Relaxed surfaces of CaNaSb (F-43m)

Miller indices refer to the conventional cell with roughly a = 7.5 Å. A slab's termination, or an adsorbate's site, needn't be the most stable one. Unless it was free, the lattice is the bulk crystal's, which may come from another functional.

A (110) slab (12 Ca, 12 Na and 12 Sb atoms), relaxed in r2SCAN+rVV10:
36
Lattice="5.1837 0 0 0 14.6616 0 0 0 30.571" pbc="T T F"
Na 0 3.756 7.44
Sb 2.592 1.828 7.537
Ca 0 0.23 7.699
Na 2.592 7.13 10.014
Na 2.592 0.084 10.13
Ca 2.592 3.623 10.1
Sb 0 5.456 10.098
Sb 0 12.823 10.094
Ca 2.592 11.208 10.318
Ca 0 7.253 12.628
Sb 2.592 9.139 12.621
Sb 2.592 1.791 12.744
Na 0 3.643 12.682
Na 0 10.944 12.73
Ca 0 14.653 12.724
Ca 2.592 3.657 15.285
Sb 0 5.508 15.285
Na 2.592 7.304 15.285
Ca 2.592 10.951 15.285
Sb 0 12.76 15.285
Na 2.592 14.622 15.285
Sb 2.592 1.791 17.827
Na 0 10.944 17.841
Ca 0 14.653 17.846
Na 0 3.643 17.889
Ca 0 7.253 17.943
Sb 2.592 9.139 17.95
Ca 2.592 11.208 20.253
Na 2.592 0.084 20.441
Ca 2.592 3.623 20.471
Sb 0 5.456 20.473
Sb 0 12.823 20.477
Na 2.592 7.13 20.557
Ca 0 0.23 22.872
Sb 2.592 1.828 23.034
Na 0 3.756 23.131

A (211) slab (20 Ca, 20 Na and 20 Sb atoms), relaxed in r2SCAN+rVV10 with the first 30 atoms held:
60
Lattice="10.3673 0 0 5.1837 12.6973 0 0 0 29.9839" pbc="T T F"
Ca 2.592 4.232 11.999
Ca 7.775 4.232 11.999
Sb 7.775 7.407 11.999
Sb 12.959 7.407 11.999
Na 7.775 10.581 11.999
Na 12.959 10.581 11.999
Na 5.184 2.116 13.496
Na 10.367 2.116 13.496
Ca 5.184 8.465 13.496
Ca 10.367 8.465 13.496
Sb 5.184 11.639 13.496
Sb 10.367 11.639 13.496
Ca 2.592 0 14.992
Ca 7.775 0 14.992
Sb 2.592 3.174 14.992
Sb 7.775 3.174 14.992
Na 2.592 6.349 14.992
Na 7.775 6.349 14.992
Ca 5.184 4.232 16.488
Ca 10.367 4.232 16.488
Sb 5.184 7.407 16.488
Sb 10.367 7.407 16.488
Na 5.184 10.581 16.488
Na 10.367 10.581 16.488
Na 2.592 2.116 17.985
Na 7.775 2.116 17.985
Ca 7.775 8.465 17.985
Ca 12.959 8.465 17.985
Sb 7.775 11.639 17.985
Sb 12.959 11.639 17.985
Na 10.367 10.827 7.323
Sb 10.367 7.52 7.502
Ca 10.367 4.641 7.719
Sb 7.837 11.654 9.02
Sb 12.898 11.654 9.02
Na 2.746 1.988 9.073
Na 7.621 1.988 9.073
Ca 8.083 8.677 9.117
Ca 12.651 8.677 9.117
Ca 5.184 12.523 10.326
Sb 10.367 3.154 10.356
Ca 10.367 12.647 10.539
Sb 5.184 3.19 10.555
Na 5.184 6.219 10.627
Na 10.367 6.378 10.582
Ca 5.184 0.13 19.135
Na 5.184 6.461 19.409
Sb 5.184 3.168 19.471
Sb 10.367 3.176 19.615
Ca 5.184 12.597 19.56
Na 10.367 6.66 19.748
Ca 2.637 4.449 20.691
Ca 7.731 4.449 20.691
Sb 7.693 7.418 20.925
Sb 13.042 7.418 20.925
Na 7.738 10.492 21.108
Na 12.996 10.492 21.108
Ca 5.184 8.496 22.303
Sb 5.184 11.513 22.419
Na 10.367 1.715 22.516

A (110) slab (6 Ca, 6 Na and 6 Sb atoms), relaxed in r2SCAN+rVV10:
18
Lattice="5.1837 0 0 0 7.3308 0 0 0 27.9791" pbc="T T F"
Na 0 3.614 7.411
Sb 2.592 1.83 7.546
Ca 0 0.248 7.766
Ca 2.592 3.613 10.086
Sb 0 5.466 10.056
Na 2.592 7.298 10.144
Sb 2.592 1.807 12.721
Na 0 3.638 12.681
Ca 0 7.31 12.684
Ca 2.592 3.645 15.295
Sb 0 5.473 15.258
Na 2.592 7.303 15.298
Na 0 3.632 17.835
Sb 2.592 1.8 17.924
Ca 0 7.278 17.893
Ca 2.592 3.913 20.213
Sb 0 5.495 20.433
Na 2.592 7.279 20.568

A (110) slab (16 Ca, 16 Na and 16 Sb atoms), relaxed in r2SCAN+rVV10 with the first 18 atoms held:
48
Lattice="5.1837 0 0 0 14.6616 0 0 0 35.7546" pbc="T T F"
Na 2.592 0 15.285
Ca 2.592 3.665 15.285
Sb 0 5.498 15.285
Na 2.592 7.331 15.285
Ca 2.592 10.996 15.285
Sb 0 12.829 15.285
Ca 0 0 17.877
Sb 2.592 1.833 17.877
Na 0 3.665 17.877
Ca 0 7.331 17.877
Sb 2.592 9.163 17.877
Na 0 10.996 17.877
Na 2.592 0 20.469
Ca 2.592 3.665 20.469
Sb 0 5.498 20.469
Na 2.592 7.331 20.469
Ca 2.592 10.996 20.469
Sb 0 12.829 20.469
Na 0 3.786 7.433
Sb 2.592 1.857 7.535
Ca 0 0.258 7.696
Na 2.592 7.161 10.018
Na 2.592 0.11 10.127
Ca 2.592 3.653 10.096
Sb 0 5.485 10.097
Sb 0 12.849 10.09
Ca 2.592 11.233 10.317
Ca 0 7.278 12.632
Sb 2.592 9.166 12.617
Ca 0 0.021 12.718
Sb 2.592 1.82 12.74
Na 0 3.666 12.673
Na 0 10.976 12.738
Na 0 3.645 23.016
Ca 0 7.352 23.037
Sb 2.592 9.15 23.015
Sb 2.592 1.835 23.137
Na 0 10.997 23.082
Ca 0 14.609 23.123
Ca 2.592 3.902 25.438
Na 2.592 7.44 25.627
Sb 0 5.518 25.665
Ca 2.592 10.984 25.658
Sb 0 12.816 25.658
Na 2.592 14.492 25.736
Ca 0 7.588 28.058
Sb 2.592 9.187 28.219
Na 0 11.117 28.322

A (110) slab (8 Ca, 8 Na and 8 Sb atoms), relaxed in r2SCAN+rVV10 with the first 6 atoms held:
24
Lattice="5.1837 0 0 0 7.3308 0 0 0 33.1628" pbc="T T F"
Na 2.592 0 15.285
Ca 2.592 3.665 15.285
Sb 0 5.498 15.285
Ca 0 0 17.877
Sb 2.592 1.833 17.877
Na 0 3.665 17.877
Na 0 3.643 7.397
Sb 2.592 1.852 7.54
Ca 0 0.272 7.769
Ca 2.592 3.632 10.08
Sb 0 5.487 10.058
Na 2.592 7.316 10.14
Sb 2.592 1.829 12.712
Na 0 3.662 12.687
Ca 0 7.329 12.69
Ca 2.592 3.664 20.473
Sb 0 5.494 20.451
Na 2.592 7.327 20.476
Na 0 3.651 23.023
Sb 2.592 1.821 23.105
Ca 0 7.297 23.083
Ca 2.592 3.938 25.394
Sb 0 5.517 25.622
Na 2.592 7.308 25.765
